Relaxed surfaces of CuAlSiSe4 (I222)

Miller indices refer to the conventional cell with roughly a = 5.4 Å, b = 5.3 Å, c = 10.5 Å. A slab's termination, or an adsorbate's site, needn't be the most stable one. Unless it was free, the lattice is the bulk crystal's, which may come from another functional.

A (001) slab (3 Al, 3 Cu, 12 Se and 3 Si atoms), relaxed in r2SCAN+rVV10:
21
Lattice="5.2198 0 0 0 5.2602 0 0 0 28.0148" pbc="T T F"
Se 1.41 1.314 6.755
Se 3.809 3.946 6.755
Si 2.61 0 8.24
Cu 0 0 8.267
Al 0 2.63 8.253
Se 3.792 1.319 9.74
Se 1.428 3.942 9.74
Se 1.188 1.311 12.515
Se 4.031 3.949 12.515
Al 2.61 0 14.007
Si 0 2.63 14.007
Cu 2.61 2.63 14.007
Se 4.031 1.311 15.5
Se 1.188 3.949 15.5
Se 1.428 1.319 18.275
Se 3.792 3.942 18.275
Cu 0 0 19.748
Si 2.61 0 19.775
Al 0 2.63 19.762
Se 3.809 1.314 21.259
Se 1.41 3.946 21.259

A (001) slab (4 Al, 4 Cu, 16 Se and 4 Si atoms), relaxed in r2SCAN+rVV10 with the first 10 atoms held:
28
Lattice="5.2198 0 0 0 5.2602 0 0 0 33.4797" pbc="T T F"
Al 2.61 0 14.007
Si 0 2.63 14.007
Cu 2.61 2.63 14.007
Se 4.042 1.304 15.48
Se 1.178 3.956 15.48
Se 1.432 1.326 18
Se 3.788 3.935 18
Cu 0 0 19.472
Si 2.61 0 19.472
Al 0 2.63 19.472
Se 1.411 1.314 6.755
Se 3.809 3.946 6.755
Si 2.61 0 8.24
Cu 0 0 8.267
Al 0 2.63 8.253
Se 3.792 1.319 9.74
Se 1.428 3.942 9.74
Se 1.191 1.314 12.512
Se 4.029 3.947 12.512
Se 3.801 1.317 20.967
Se 1.419 3.944 20.967
Se 1.182 1.311 23.739
Se 4.038 3.949 23.739
Al 2.61 0 25.227
Si 0 2.63 25.24
Cu 2.61 2.63 25.213
Se 4.02 1.316 26.724
Se 1.199 3.944 26.724
